Relaxed structures from a DFT study of Al(N(CH3)2)I adsorbed on Al-terminated γ-TiAl(110)

They can include metastable forms and reference structures, such as a clean host or a free molecule. Learned potentials proposed many of the starting structures, and made any amorphous part.

A slab (Al49C2H6INTi36), relaxed in rev-vdW-DF2 with the first 48 atoms held:
95
Lattice="12.1905 0 0 -4.0635 11.2331 0 0 0 25" pbc="T T F"
Al 0 1.404 6
Al 4.064 1.404 6
Al 8.127 1.404 6
Al 0 4.212 6
Al 4.064 4.212 6
Al 8.127 4.212 6
Al 0 7.021 6
Al 4.064 7.021 6
Al 8.127 7.021 6
Al 0 9.829 6
Al 4.064 9.829 6
Al 8.127 9.829 6
Ti 2.032 0 7.404
Ti 6.095 0 7.404
Ti 10.159 0 7.404
Ti 2.032 2.808 7.404
Ti 6.095 2.808 7.404
Ti 10.159 2.808 7.404
Ti -2.032 5.617 7.404
Ti 2.032 5.617 7.404
Ti 6.095 5.617 7.404
Ti -2.032 8.425 7.404
Ti 2.032 8.425 7.404
Ti 6.095 8.425 7.404
Al 0 1.404 8.808
Al 4.064 1.404 8.808
Al 8.127 1.404 8.808
Al 0 4.212 8.808
Al 4.064 4.212 8.808
Al 8.127 4.212 8.808
Al 0 7.021 8.808
Al 4.064 7.021 8.808
Al 8.127 7.021 8.808
Al 0 9.829 8.808
Al 4.064 9.829 8.808
Al 8.127 9.829 8.808
Ti 2.032 0 10.212
Ti 6.095 0 10.212
Ti 10.159 0 10.212
Ti 2.032 2.808 10.212
Ti 6.095 2.808 10.212
Ti 10.159 2.808 10.212
Ti -2.032 5.617 10.212
Ti 2.032 5.617 10.212
Ti 6.095 5.617 10.212
Ti -2.032 8.425 10.212
Ti 2.032 8.425 10.212
Ti 6.095 8.425 10.212
Al -0.003 1.394 11.64
Al 4.066 1.41 11.633
Al 8.125 1.402 11.632
Al -0.004 4.203 11.633
Al 4.063 4.22 11.636
Al 8.132 4.215 11.634
Al -0.002 7.017 11.626
Al 4.066 7.021 11.631
Al 8.135 7.026 11.635
Al 0.005 9.839 11.631
Al 8.122 9.83 11.643
Al 4.058 9.825 11.654
Ti 2.034 2.81 13.044
Ti 6.089 2.834 13.035
Ti 10.159 2.789 13.045
Ti -2.024 5.615 13.043
Ti 2 5.616 13.046
Ti 6.13 5.633 13.048
Ti -1.994 8.43 13.038
Ti 1.997 8.431 13.041
Ti 2.049 0 13.058
Ti 6.098 0.006 13.061
Ti 6.092 8.419 13.065
Ti 6.071 11.211 13.072
Al 8.101 1.433 14.339
Al 4.005 7 14.313
Al 0.007 1.393 14.365
Al 4.071 1.421 14.364
Al -0.007 4.2 14.361
Al 4.058 4.232 14.358
Al 8.142 4.219 14.362
Al -0.008 7.018 14.369
Al 8.209 7.021 14.401
Al 0.015 9.838 14.38
Al 8.19 9.823 14.368
Al 3.93 9.869 14.557
Al 6.003 8.492 15.661
N 4.59 9.587 16.473
H 9.883 0.086 16.566
H 3.238 7.98 16.842
C 5.08 10.787 17.183
C 3.629 8.878 17.346
H 8.309 0.246 17.399
I 7.351 7.455 17.629
H 2.772 9.533 17.583
H 5.553 10.502 18.139
H 4.113 8.569 18.289

A slab (Al49C2H6INTi36), relaxed in rev-vdW-DF2 with the first 48 atoms held:
95
Lattice="12.1905 0 0 -4.0635 11.2331 0 0 0 25" pbc="T T F"
Al 0 1.404 6
Al 4.064 1.404 6
Al 8.127 1.404 6
Al 0 4.212 6
Al 4.064 4.212 6
Al 8.127 4.212 6
Al 0 7.021 6
Al 4.064 7.021 6
Al 8.127 7.021 6
Al 0 9.829 6
Al 4.064 9.829 6
Al 8.127 9.829 6
Ti 2.032 0 7.404
Ti 6.095 0 7.404
Ti 10.159 0 7.404
Ti 2.032 2.808 7.404
Ti 6.095 2.808 7.404
Ti 10.159 2.808 7.404
Ti -2.032 5.617 7.404
Ti 2.032 5.617 7.404
Ti 6.095 5.617 7.404
Ti -2.032 8.425 7.404
Ti 2.032 8.425 7.404
Ti 6.095 8.425 7.404
Al 0 1.404 8.808
Al 4.064 1.404 8.808
Al 8.127 1.404 8.808
Al 0 4.212 8.808
Al 4.064 4.212 8.808
Al 8.127 4.212 8.808
Al 0 7.021 8.808
Al 4.064 7.021 8.808
Al 8.127 7.021 8.808
Al 0 9.829 8.808
Al 4.064 9.829 8.808
Al 8.127 9.829 8.808
Ti 2.032 0 10.212
Ti 6.095 0 10.212
Ti 10.159 0 10.212
Ti 2.032 2.808 10.212
Ti 6.095 2.808 10.212
Ti 10.159 2.808 10.212
Ti -2.032 5.617 10.212
Ti 2.032 5.617 10.212
Ti 6.095 5.617 10.212
Ti -2.032 8.425 10.212
Ti 2.032 8.425 10.212
Ti 6.095 8.425 10.212
Al 4.058 1.404 11.644
Al 8.132 1.415 11.631
Al -0.002 4.212 11.632
Al 4.06 4.202 11.64
Al 8.129 4.218 11.633
Al 0.005 7.025 11.634
Al 4.06 7.012 11.632
Al 8.126 7.028 11.635
Al 0.008 9.835 11.636
Al 4.062 9.825 11.626
Al 8.129 9.829 11.63
Al -0.005 1.401 11.654
Ti 6.136 0.006 13.039
Ti 10.124 0.007 13.039
Ti -2.038 5.643 13.035
Ti 2.033 5.598 13.044
Ti 6.097 5.618 13.044
Ti -1.998 8.442 13.048
Ti 2.042 8.424 13.043
Ti 6.064 8.423 13.045
Ti 2.006 2.787 13.072
Ti 6.112 2.807 13.058
Ti 10.162 2.816 13.06
Ti -2.039 11.228 13.065
Al -0.026 4.243 14.339
Al 8.066 9.807 14.312
Al 4.125 1.398 14.367
Al 8.143 1.414 14.379
Al 4.07 4.202 14.365
Al 8.135 4.229 14.364
Al 0.015 7.028 14.362
Al 4.057 7.008 14.361
Al 8.121 7.039 14.357
Al 0.081 9.829 14.399
Al 4.057 9.827 14.369
Al -0.136 1.446 14.558
Al 1.937 0.064 15.662
N 0.524 1.164 16.472
H 1.754 2.896 16.563
H 7.295 10.794 16.841
C 1.016 2.364 17.181
C 11.753 0.457 17.346
H 0.182 3.056 17.401
H 10.9 1.115 17.588
I -0.805 10.244 17.637
H 1.492 2.078 18.135
H 0.049 0.142 18.285
